Relaxed structures: P63/mmc Nb2AlC(0001) on P6/mmm HfB2(0001)

1 cell of Nb2AlC(0001) on 1 of HfB2(0001), with [2-1-10] along [11-20]; the film is strained by +1.2% and +1.2% in the plane and −1.0% along its normal. The learned potential PET-MAD placed the film on the substrate, for up to three pairs of terminations. DFT then relaxed up to 6 Å on each side of the interface, with the rest of the substrate held and the rest of the film rigid, and the same atoms of each slab alone.

The interface (2 Al, 8 B, 2 C, 4 Hf and 4 Nb atoms), relaxed in r2SCAN+rVV10:
20
Lattice="3.1328 0 0 -1.5664 2.7131 0 0 0 38.4" pbc="T T F"
Hf 3.131 0.001 6.538
B 1.564 0.903 8.253
B -0.002 1.807 8.253
Hf 3.131 0 9.96
B 1.566 0.904 11.694
B 0 1.809 11.694
Hf 0 0 13.431
B 1.564 0.906 15.158
B -0.001 1.81 15.157
Hf 3.13 0.002 16.895
B 1.561 0.907 18.621
B -0.006 1.812 18.596
Nb 3.125 0.005 20.303
C 0.003 1.807 21.625
Nb 1.583 0.895 22.813
Al -1.55 2.704 25.048
Nb 1.583 0.894 27.261
C 0.016 1.799 28.495
Nb -1.551 2.701 29.718
Al 1.589 0.892 31.912

The strained slab of P63/mmc Nb2AlC(0001) alone (2 Al, 2 C and 4 Nb atoms), relaxed in r2SCAN+rVV10:
8
Lattice="3.1328 0 0 -1.5664 2.7131 0 0 0 25.6" pbc="T T F"
Nb -1.565 2.711 7.027
C -0.006 1.811 8.174
Nb 1.558 0.908 9.427
Al 3.131 0.001 11.67
Nb 1.564 0.905 13.884
C -0.003 1.81 15.118
Nb 1.563 2.712 16.341
Al 1.57 0.903 18.535
